Relaxed crystal structures

BeSiN2 (R3m), relaxed in r2SCAN:
{"group": "R3m", "cell": {"a": 2.874, "c": 14.084}, "sites": [["Be", "3a", 0, 0, 0], ["Si", "3a", 0, 0, 0.5127], ["N", "3a", 0, 0, 0.1322], ["N", "3a", 0, 0, 0.6312]]}
